Relaxed structures from a DFT study of the etch step (*Ge)2(*GeCl)GeCl + Cl(g) → (*Ge)2GeCl2 + *GeCl• (Cl• breaking the Ge-Ge dimer bond) on Ge(100)-(2×1), with one Cl on each dimer atom

They can include metastable forms and reference structures, such as a clean host or a free molecule. Learned potentials proposed many of the starting structures, and made any amorphous part.

A slab (Cl9Ge56H16), relaxed in r2SCAN+rVV10 with the first 32 atoms held:
81
Lattice="11.3135 0 0 0 11.3135 0 0 0 27.5" pbc="T T F"
H 3.676 0.848 6.005
H 9.331 0.846 6
H 4.809 1.98 6.005
H 10.467 1.982 6
H 0.846 3.674 6
H 6.505 3.676 6.005
H 1.982 4.811 6
H 7.637 4.809 6.005
H 3.674 6.503 6
H 9.333 6.505 6.005
H 4.811 7.639 6
H 10.465 7.637 6.005
H 0.848 9.333 6.005
H 6.503 9.331 6
H 1.98 10.465 6.005
H 7.639 10.467 6
Ge 2.828 0 6.937
Ge 8.485 0 6.937
Ge 0 2.828 6.937
Ge 5.657 2.828 6.937
Ge 2.828 5.657 6.937
Ge 8.485 5.657 6.937
Ge 0 8.485 6.937
Ge 5.657 8.485 6.937
Ge 1.414 1.414 8.351
Ge 7.071 1.414 8.351
Ge 4.243 4.243 8.351
Ge 9.899 4.243 8.351
Ge 1.414 7.071 8.351
Ge 7.071 7.071 8.351
Ge 4.243 9.899 8.351
Ge 9.899 9.899 8.351
Ge 11.285 0.026 9.758
Ge 2.821 2.846 9.757
Ge 8.492 2.814 9.761
Ge 0.027 5.637 9.761
Ge 5.644 5.669 9.765
Ge 2.851 8.461 9.76
Ge 8.464 8.513 9.75
Ge 5.676 11.294 9.767
Ge 4.247 1.417 11.108
Ge 7.062 4.231 11.121
Ge 9.899 7.081 11.073
Ge 1.412 9.897 11.077
Ge 9.875 1.414 11.243
Ge 1.433 4.24 11.24
Ge 4.243 7.066 11.247
Ge 7.059 9.883 11.25
Ge 8.486 5.682 12.449
Ge 5.659 2.808 12.528
Ge 0.001 8.489 12.453
Ge 2.837 11.299 12.464
Ge 11.308 2.83 12.671
Ge 2.856 5.64 12.725
Ge 5.635 8.5 12.734
Ge 8.464 11.301 12.722
Ge 1.431 1.31 13.963
Ge 9.863 4.339 13.951
Ge 7.118 6.994 14.014
Ge 1.377 7.154 13.978
Ge 9.951 9.818 14.008
Ge 4.228 10.051 14.041
Ge 7.007 1.459 14.085
Ge 4.313 4.152 14.087
Ge 3.186 2.315 15.303
Ge 8.057 3.372 15.283
Ge 6.215 5.123 15.331
Ge 10.808 6.206 15.253
Ge 9.003 7.947 15.259
Ge 2.332 9.042 15.256
Ge 0.506 10.766 15.262
Ge 5.226 0.838 15.744
Cl 5.61 10.38 16.961
Cl 9.038 2.878 17.133
Cl 2.302 3.049 17.12
Cl 5.746 2.312 17.344
Cl 11.281 5.769 17.297
Cl 5.704 5.858 17.284
Cl 2.682 8.399 17.274
Cl 8.598 8.447 17.308
Cl 0.026 11.27 17.293

A slab (Cl9Ge56H16), relaxed in r2SCAN+rVV10 with the first 32 atoms held:
81
Lattice="11.3135 0 0 0 11.3135 0 0 0 27.5" pbc="T T F"
H 3.676 0.848 6.005
H 9.331 0.846 6
H 4.809 1.98 6.005
H 10.467 1.982 6
H 0.846 3.674 6
H 6.505 3.676 6.005
H 1.982 4.811 6
H 7.637 4.809 6.005
H 3.674 6.503 6
H 9.333 6.505 6.005
H 4.811 7.639 6
H 10.465 7.637 6.005
H 0.848 9.333 6.005
H 6.503 9.331 6
H 1.98 10.465 6.005
H 7.639 10.467 6
Ge 2.828 0 6.937
Ge 8.485 0 6.937
Ge 0 2.828 6.937
Ge 5.657 2.828 6.937
Ge 2.828 5.657 6.937
Ge 8.485 5.657 6.937
Ge 0 8.485 6.937
Ge 5.657 8.485 6.937
Ge 1.414 1.414 8.351
Ge 7.071 1.414 8.351
Ge 4.243 4.243 8.351
Ge 9.899 4.243 8.351
Ge 1.414 7.071 8.351
Ge 7.071 7.071 8.351
Ge 4.243 9.899 8.351
Ge 9.899 9.899 8.351
Ge 11.291 0.025 9.761
Ge 2.801 2.849 9.761
Ge 8.498 2.817 9.766
Ge 0.007 5.64 9.759
Ge 5.65 5.671 9.762
Ge 2.857 8.46 9.759
Ge 8.466 8.503 9.767
Ge 5.678 11.286 9.752
Ge 4.244 1.407 11.073
Ge 7.081 4.255 11.122
Ge 9.894 7.067 11.11
Ge 1.416 9.901 11.076
Ge 9.897 1.419 11.247
Ge 1.395 4.244 11.24
Ge 4.266 7.07 11.243
Ge 7.082 9.914 11.249
Ge 5.656 2.805 12.452
Ge 8.481 5.678 12.531
Ge 11.306 8.499 12.464
Ge 2.827 11.311 12.453
Ge 11.284 2.845 12.726
Ge 2.834 5.654 12.673
Ge 5.677 8.495 12.722
Ge 8.504 11.298 12.735
Ge 1.451 1.331 13.978
Ge 7.023 1.491 14.016
Ge 4.279 4.147 13.955
Ge 1.396 7.172 13.964
Ge 9.913 9.747 14.041
Ge 4.19 9.98 14.005
Ge 9.828 4.333 14.089
Ge 7.131 7.026 14.089
Ge 5.135 0.539 15.26
Ge 3.331 2.28 15.253
Ge 7.926 3.362 15.333
Ge 6.086 5.112 15.29
Ge 10.952 6.172 15.305
Ge 2.32 9.032 15.26
Ge 0.496 10.757 15.255
Ge 8.916 7.66 15.737
Cl 8.53 9.427 16.96
Cl 0.523 5.442 17.124
Cl 5.106 5.594 17.143
Cl 5.539 0.041 17.309
Cl 0.147 0.086 17.274
Cl 8.434 2.631 17.288
Cl 2.853 2.715 17.296
Cl 8.393 6.181 17.336
Cl 2.806 8.527 17.29

A slab (Cl9Ge56H16), relaxed in r2SCAN+rVV10 with the first 32 atoms held:
81
Lattice="11.3135 0 0 0 11.3135 0 0 0 27.5" pbc="T T F"
H 3.676 0.848 6.005
H 9.331 0.846 6
H 4.809 1.98 6.005
H 10.467 1.982 6
H 0.846 3.674 6
H 6.505 3.676 6.005
H 1.982 4.811 6
H 7.637 4.809 6.005
H 3.674 6.503 6
H 9.333 6.505 6.005
H 4.811 7.639 6
H 10.465 7.637 6.005
H 0.848 9.333 6.005
H 6.503 9.331 6
H 1.98 10.465 6.005
H 7.639 10.467 6
Ge 2.828 0 6.937
Ge 8.485 0 6.937
Ge 0 2.828 6.937
Ge 5.657 2.828 6.937
Ge 2.828 5.657 6.937
Ge 8.485 5.657 6.937
Ge 0 8.485 6.937
Ge 5.657 8.485 6.937
Ge 1.414 1.414 8.351
Ge 7.071 1.414 8.351
Ge 4.243 4.243 8.351
Ge 9.899 4.243 8.351
Ge 1.414 7.071 8.351
Ge 7.071 7.071 8.351
Ge 4.243 9.899 8.351
Ge 9.899 9.899 8.351
Ge 11.303 0.011 9.767
Ge 2.816 2.841 9.754
Ge 8.517 2.796 9.751
Ge 0.012 5.644 9.754
Ge 5.625 5.689 9.751
Ge 2.839 8.474 9.767
Ge 8.472 8.497 9.754
Ge 5.67 11.301 9.754
Ge 4.228 1.4 11.121
Ge 7.071 4.242 11.064
Ge 9.914 7.085 11.121
Ge 1.414 9.899 11.148
Ge 9.907 1.407 11.249
Ge 1.414 4.242 11.211
Ge 4.235 7.078 11.249
Ge 7.071 9.899 11.211
Ge 5.669 2.841 12.455
Ge 8.472 5.644 12.455
Ge 2.83 0.002 12.551
Ge 11.312 8.483 12.552
Ge 0.038 2.817 12.67
Ge 2.792 5.667 12.67
Ge 5.646 8.521 12.669
Ge 8.497 11.276 12.67
Ge 6.946 1.385 13.949
Ge 9.929 4.368 13.949
Ge 4.214 4.116 13.951
Ge 7.196 7.099 13.951
Ge 1.46 1.374 14.095
Ge 1.37 7.11 14.094
Ge 4.203 9.944 14.094
Ge 9.939 9.853 14.095
Ge 8.419 2.895 15.139
Ge 5.724 5.588 15.141
Ge 2.301 9.012 15.324
Ge 0.529 10.784 15.323
Ge 5.136 0.514 15.36
Ge 3.346 2.305 15.361
Ge 10.799 6.177 15.361
Ge 9.008 7.968 15.361
Cl 7.073 4.241 16.533
Cl 9.416 1.898 16.738
Cl 4.73 6.582 16.745
Cl 5.812 0.075 17.362
Cl 2.909 2.978 17.364
Cl 11.238 5.501 17.362
Cl 8.334 8.406 17.364
Cl 2.594 8.72 17.445
Cl 0.238 11.078 17.445

A slab (Cl9Ge56H16, net moment 1 μB), relaxed in r2SCAN+rVV10 with the first 32 atoms held:
81
Lattice="11.3135 0 0 0 11.3135 0 0 0 27.5" pbc="T T F"
H 3.676 0.848 6.005
H 9.331 0.846 6
H 4.809 1.98 6.005
H 10.467 1.982 6
H 0.846 3.674 6
H 6.505 3.676 6.005
H 1.982 4.81 6
H 7.637 4.809 6.005
H 3.674 6.503 6
H 9.333 6.505 6.005
H 4.81 7.639 6
H 10.465 7.637 6.005
H 0.848 9.333 6.005
H 6.503 9.331 6
H 1.98 10.465 6.005
H 7.639 10.467 6
Ge 2.828 0 6.937
Ge 8.485 0 6.937
Ge 0 2.828 6.937
Ge 5.657 2.828 6.937
Ge 2.828 5.657 6.937
Ge 8.485 5.657 6.937
Ge 0 8.485 6.937
Ge 5.657 8.485 6.937
Ge 1.414 1.414 8.351
Ge 7.071 1.414 8.351
Ge 4.243 4.243 8.351
Ge 9.899 4.243 8.351
Ge 1.414 7.071 8.351
Ge 7.071 7.071 8.351
Ge 4.243 9.899 8.351
Ge 9.899 9.899 8.351
Ge 11.296 0.017 9.761
Ge 2.818 2.847 9.754
Ge 8.509 2.805 9.755
Ge 0.014 5.647 9.754
Ge 5.631 5.683 9.76
Ge 2.844 8.47 9.764
Ge 8.465 8.496 9.755
Ge 5.667 11.3 9.754
Ge 4.243 1.418 11.108
Ge 7.071 4.243 11.079
Ge 9.896 7.07 11.108
Ge 1.413 9.902 11.11
Ge 9.901 1.412 11.244
Ge 1.43 4.263 11.216
Ge 7.05 9.885 11.217
Ge 4.238 7.075 11.255
Ge 2.833 0 12.489
Ge 5.684 2.83 12.469
Ge 8.483 5.629 12.469
Ge 0.001 8.481 12.488
Ge 0.03 2.849 12.656
Ge 2.817 5.669 12.71
Ge 5.644 8.497 12.71
Ge 8.465 11.284 12.656
Ge 1.47 1.383 13.995
Ge 7.006 1.437 13.982
Ge 4.287 4.14 13.983
Ge 9.877 4.308 13.982
Ge 7.174 7.027 13.983
Ge 9.931 9.843 13.995
Ge 1.359 7.157 14.06
Ge 4.157 9.955 14.061
Ge 0.457 10.857 15.223
Ge 5.137 0.521 15.274
Ge 3.346 2.296 15.279
Ge 8.166 3.148 15.272
Ge 5.725 5.589 15.326
Ge 10.793 6.177 15.274
Ge 9.018 7.967 15.278
Ge 2.216 9.098 15.303
Cl 4.354 6.96 16.274
Cl 9.067 2.246 17
Cl 6.575 4.739 17.156
Cl 5.69 0.048 17.298
Cl 2.851 2.893 17.283
Cl 11.266 5.624 17.297
Cl 8.421 8.465 17.282
Cl 0.026 11.288 17.281
Cl 2.397 8.918 17.45
